Relaxed structures: amorphous Ga0.7Hf0.3O1.65 on 4H-SiC

The learned potential PET-MAD made the insulator by melting and quenching. DFT then relaxed each cell, the stacks only partly.

A periodic stack with two interfaces, and hydrogen caps where the channel is cut (C120Ga28H24Hf12O78Si120), relaxed in r2SCAN:
382
Lattice="9.2284 5.328 0 -9.2284 5.328 0 0 0 45.016" pbc="T T T"
Si -1.523 2.661 0.018
Si 4.615 2.676 0
Si -6.153 5.32 0.038
Si -3.063 5.284 -0.001
Si 0.002 5.311 0.019
Si 6.149 5.324 0.015
Si 1.534 7.985 0.043
Si 4.602 7.998 0.007
C -3.077 1.778 0.615
C 0.008 1.765 0.606
C -4.609 4.433 0.629
C -1.527 4.427 0.643
C 1.561 4.439 0.579
C 4.613 4.44 0.617
C -6.131 7.096 0.638
C -3.082 7.084 0.587
C 0.002 7.096 0.631
C 3.076 7.099 0.613
C -1.54 9.754 0.594
C 1.548 9.753 0.65
Si -3.076 1.777 2.514
Si 0.002 1.773 2.503
Si -4.613 4.438 2.52
Si -1.536 4.436 2.523
Si 1.545 4.44 2.494
Si 4.611 4.439 2.511
Si -6.146 7.102 2.519
Si -3.079 7.099 2.502
Si 0 7.104 2.519
Si 3.076 7.101 2.513
Si -1.538 9.764 2.5
Si 1.54 9.765 2.525
C -1.538 0.888 3.142
C 1.538 0.888 3.142
C -6.152 3.552 3.142
C -3.076 3.552 3.142
C 0 3.552 3.142
C 3.076 3.552 3.142
C 6.152 3.552 3.142
C -4.614 6.216 3.142
C -1.538 6.216 3.142
C 1.538 6.216 3.142
C 4.614 6.216 3.142
C 0 8.88 3.142
Si -1.538 0.888 5.036
Si 1.538 0.888 5.036
Si -6.152 3.552 5.036
Si -3.076 3.552 5.036
Si 0 3.552 5.036
Si 3.076 3.552 5.036
Si 6.152 3.552 5.036
Si -4.614 6.216 5.036
Si -1.538 6.216 5.036
Si 1.538 6.216 5.036
Si 4.614 6.216 5.036
Si 0 8.88 5.036
C -3.076 1.776 5.666
C 0 1.776 5.666
C 3.076 1.776 5.666
C -7.69 4.44 5.666
C -4.614 4.44 5.666
C -1.538 4.44 5.666
C 1.538 4.44 5.666
C 4.614 4.44 5.666
C 7.69 4.44 5.666
C -3.076 7.104 5.666
C 0 7.104 5.666
C 3.076 7.104 5.666
Si -3.076 1.776 7.554
Si 0 1.776 7.554
Si 3.076 1.776 7.554
Si -7.69 4.44 7.554
Si -4.614 4.44 7.554
Si -1.538 4.44 7.554
Si 1.538 4.44 7.554
Si 4.614 4.44 7.554
Si 7.69 4.44 7.554
Si -3.076 7.104 7.554
Si 0 7.104 7.554
Si 3.076 7.104 7.554
C 0 0 8.178
C -4.614 2.664 8.178
C -1.538 2.664 8.178
C 1.538 2.664 8.178
C 4.614 2.664 8.178
C -6.152 5.328 8.178
C -3.076 5.328 8.178
C 0 5.328 8.178
C 3.076 5.328 8.178
C 6.152 5.328 8.178
C -1.538 7.992 8.178
C 1.538 7.992 8.178
Si 0 0 10.071
Si -4.614 2.664 10.071
Si -1.538 2.664 10.071
Si 1.538 2.664 10.071
Si 4.614 2.664 10.071
Si -6.152 5.328 10.071
Si -3.076 5.328 10.071
Si 0 5.328 10.071
Si 3.076 5.328 10.071
Si 6.152 5.328 10.071
Si -1.538 7.992 10.071
Si 1.538 7.992 10.071
C -3.076 1.776 10.702
C 0 1.776 10.702
C 3.076 1.776 10.702
C -7.69 4.44 10.702
C -4.614 4.44 10.702
C -1.538 4.44 10.702
C 1.538 4.44 10.702
C 4.614 4.44 10.702
C 7.69 4.44 10.702
C -3.076 7.104 10.702
C 0 7.104 10.702
C 3.076 7.104 10.702
H -3.076 1.776 11.772
H 0 1.776 11.772
H 3.076 1.776 11.772
H -7.69 4.44 11.772
H -4.614 4.44 11.772
H -1.538 4.44 11.772
H 1.538 4.44 11.772
H 4.614 4.44 11.772
H 7.69 4.44 11.772
H -3.076 7.104 11.772
H 0 7.104 11.772
H 3.076 7.104 11.772
H -3.076 1.776 15.632
H 0 1.776 15.632
H 3.076 1.776 15.632
H -7.69 4.44 15.632
H -4.614 4.44 15.632
H -1.538 4.44 15.632
H 1.538 4.44 15.632
H 4.614 4.44 15.632
H 7.69 4.44 15.632
H -3.076 7.104 15.632
H 0 7.104 15.632
H 3.076 7.104 15.632
C -3.076 1.776 16.702
C 0 1.776 16.702
C 3.076 1.776 16.702
C -7.69 4.44 16.702
C -4.614 4.44 16.702
C -1.538 4.44 16.702
C 1.538 4.44 16.702
C 4.614 4.44 16.702
C 7.69 4.44 16.702
C -3.076 7.104 16.702
C 0 7.104 16.702
C 3.076 7.104 16.702
Si 0 0 17.333
Si -4.614 2.664 17.333
Si -1.538 2.664 17.333
Si 1.538 2.664 17.333
Si 4.614 2.664 17.333
Si -6.152 5.328 17.333
Si -3.076 5.328 17.333
Si 0 5.328 17.333
Si 3.076 5.328 17.333
Si 6.152 5.328 17.333
Si -1.538 7.992 17.333
Si 1.538 7.992 17.333
C 0 0 19.227
C -4.614 2.664 19.227
C -1.538 2.664 19.227
C 1.538 2.664 19.227
C 4.614 2.664 19.227
C -6.152 5.328 19.227
C -3.076 5.328 19.227
C 0 5.328 19.227
C 3.076 5.328 19.227
C 6.152 5.328 19.227
C -1.538 7.992 19.227
C 1.538 7.992 19.227
Si -3.076 1.776 19.85
Si 0 1.776 19.85
Si 3.076 1.776 19.85
Si -7.69 4.44 19.85
Si -4.614 4.44 19.85
Si -1.538 4.44 19.85
Si 1.538 4.44 19.85
Si 4.614 4.44 19.85
Si 7.69 4.44 19.85
Si -3.076 7.104 19.85
Si 0 7.104 19.85
Si 3.076 7.104 19.85
C -3.076 1.776 21.738
C 0 1.776 21.738
C 3.076 1.776 21.738
C -7.69 4.44 21.738
C -4.614 4.44 21.738
C -1.538 4.44 21.738
C 1.538 4.44 21.738
C 4.614 4.44 21.738
C 7.69 4.44 21.738
C -3.076 7.104 21.738
C 0 7.104 21.738
C 3.076 7.104 21.738
Si -1.538 0.888 22.368
Si 1.538 0.888 22.368
Si -6.152 3.552 22.368
Si -3.076 3.552 22.368
Si 0 3.552 22.368
Si 3.076 3.552 22.368
Si 6.152 3.552 22.368
Si -4.614 6.216 22.368
Si -1.538 6.216 22.368
Si 1.538 6.216 22.368
Si 4.614 6.216 22.368
Si 0 8.88 22.368
C -1.538 0.888 24.262
C 1.538 0.888 24.262
C -6.152 3.552 24.262
C -3.076 3.552 24.262
C 0 3.552 24.262
C 3.076 3.552 24.262
C 6.152 3.552 24.262
C -4.614 6.216 24.262
C -1.538 6.216 24.262
C 1.538 6.216 24.262
C 4.614 6.216 24.262
C 0 8.88 24.262
Si 0.003 1.776 24.906
Si 3.077 1.776 24.885
Si -7.691 4.442 24.877
Si -4.613 4.442 24.925
Si -1.54 4.444 24.893
Si 1.536 4.442 24.889
Si 4.612 4.441 24.919
Si -3.075 7.1 24.889
Si -0.003 7.103 24.92
Si 3.078 7.104 24.884
Si 6.151 7.102 24.888
Si -1.54 9.765 24.882
C -7.696 4.449 26.743
C -1.543 9.764 26.747
C 0.008 1.78 26.825
C 3.078 1.783 26.756
C -1.544 4.451 26.767
C 1.531 4.451 26.764
C -3.075 7.097 26.759
C 3.077 7.111 26.759
C 6.15 7.103 26.762
C -4.618 4.449 26.87
C 4.607 4.447 26.853
C -0.005 7.106 26.859
Si -1.551 2.683 27.38
Si 1.564 2.689 27.39
Si -0.01 5.299 27.437
Si 6.183 5.333 27.415
Si -6.192 5.352 27.416
Si 3.04 5.352 27.418
Si -4.602 7.965 27.394
Si -1.577 8.006 27.42
Si 1.557 8.021 27.374
Si 4.616 7.971 27.404
Si -0.013 10.632 27.378
Si -3.049 5.348 27.461
O -1.672 2.768 29.001
O 1.748 2.819 29.034
O 6.373 5.405 29.042
O -6.431 5.488 29.044
O -4.59 7.763 29.027
O -1.796 8.094 29.047
O 1.75 8.171 29.012
O -0.045 10.444 29.014
O -0.01 5.101 29.076
O -2.877 5.45 29.103
O 2.828 5.505 29.055
O 4.609 7.778 29.058
Ga 3.101 1.917 30.055
Ga 1.381 9.815 30.106
Ga 1.498 4.446 30.21
Ga -1.566 9.666 30.189
Hf -2.955 1.866 30.347
Ga -1.493 4.544 30.339
Ga -3.11 7.063 30.267
Hf 3.013 7.208 30.372
O -0.038 8.884 31.085
O 0.088 3.597 31.187
O 3.041 3.631 31.174
O 7.785 6.07 31.157
O -7.608 6.206 31.202
O 1.481 6.193 31.194
O -1.592 6.263 31.223
O -4.812 6.47 31.236
O -3.088 8.842 31.209
O -2.698 3.497 31.305
O -6.409 3.712 31.321
O 4.616 6.24 31.254
Ga 0.016 1.807 31.596
Ga -0.064 7.154 31.741
Hf 4.605 4.399 32.114
Ga -6.01 5.356 32.063
O -0.517 1.814 33.429
O 0.407 6.968 33.592
O 6.189 5.254 33.666
O 3.462 5.63 33.653
O -6.353 5.896 33.754
O 0.024 9.796 33.941
O 4.335 3.246 34.078
Ga 7.924 5.608 34.151
O 1.495 3.823 34.293
O -2.534 6.573 34.291
Ga -0.06 2.968 34.719
Hf 1.739 5.844 34.69
Hf 2.772 2.083 34.836
Ga 0.357 8.378 34.9
Hf 4.806 5.297 35.126
Ga -3.569 7.707 35.154
O -1.65 3.647 35.392
Ga -1.666 5.519 35.414
O 2.008 7.833 35.58
O 5.161 7.095 35.816
O 1.016 1.964 35.956
O 0.035 5.755 36.033
O 7.884 5.968 36.111
O -4.991 6.859 36.13
O 5.853 3.87 36.227
O 3.074 5.609 36.293
O -0.74 8.294 36.442
Ga -2.865 2.885 36.577
O -4.407 3.882 37.002
Ga 7.459 4.386 37.05
Hf 3.412 7.523 37.066
O -2.426 5.953 37.158
Ga -4.269 5.683 37.389
Ga -0.712 6.738 37.624
Hf 0.033 1.692 37.678
O -1.914 2.488 38.132
O -8.454 5.437 38.462
O 4.526 6.728 38.522
O 1.102 3.025 38.613
O 2.189 8.316 38.632
O 7.02 5.076 38.714
O -5.382 5.787 38.785
O 0.594 5.917 38.764
O -0.939 8.026 39.051
Hf -6.859 4.843 39.482
Hf 6.158 6.818 39.528
Ga 0.792 7.552 39.704
Hf 1.342 4.396 39.989
Ga -1.557 9.46 40.296
O 3.113 3.682 41.049
O 7.404 6.001 40.97
O -0.05 3.779 41.06
O -7.403 5.926 41.114
O 0.212 8.845 41.119
O 1.552 6.469 41.161
O -3.109 8.799 41.197
O -3.012 3.284 41.253
O -6.112 3.599 41.311
O 4.747 6.267 41.261
O -1.468 6.159 41.363
O -4.497 6.155 41.501
Ga -2.94 7.109 42.012
Hf 2.998 1.922 42.051
Ga -4.481 4.343 42.14
Ga -1.426 4.346 42.117
Ga 4.705 4.516 42.074
Ga 3.173 7.08 42.088
Ga -2.72 1.593 42.342
Ga -0.016 6.967 42.368
Ga 1.424 9.798 42.359
O 4.611 2.771 43.331
O 3.266 5.474 43.297
O 1.72 2.561 43.402
O -4.684 2.717 43.35
O -1.595 2.716 43.375
O -3.049 5.134 43.356
O -6.182 5.292 43.394
O -0.096 5.339 43.397
O 6.05 5.399 43.383
O -1.532 7.795 43.353
O 1.494 7.96 43.364
O 0.111 10.539 43.392
Si 3.101 5.342 44.949
Si 1.56 2.643 45.006
Si -1.54 7.967 44.997
Si 0.019 10.633 44.992
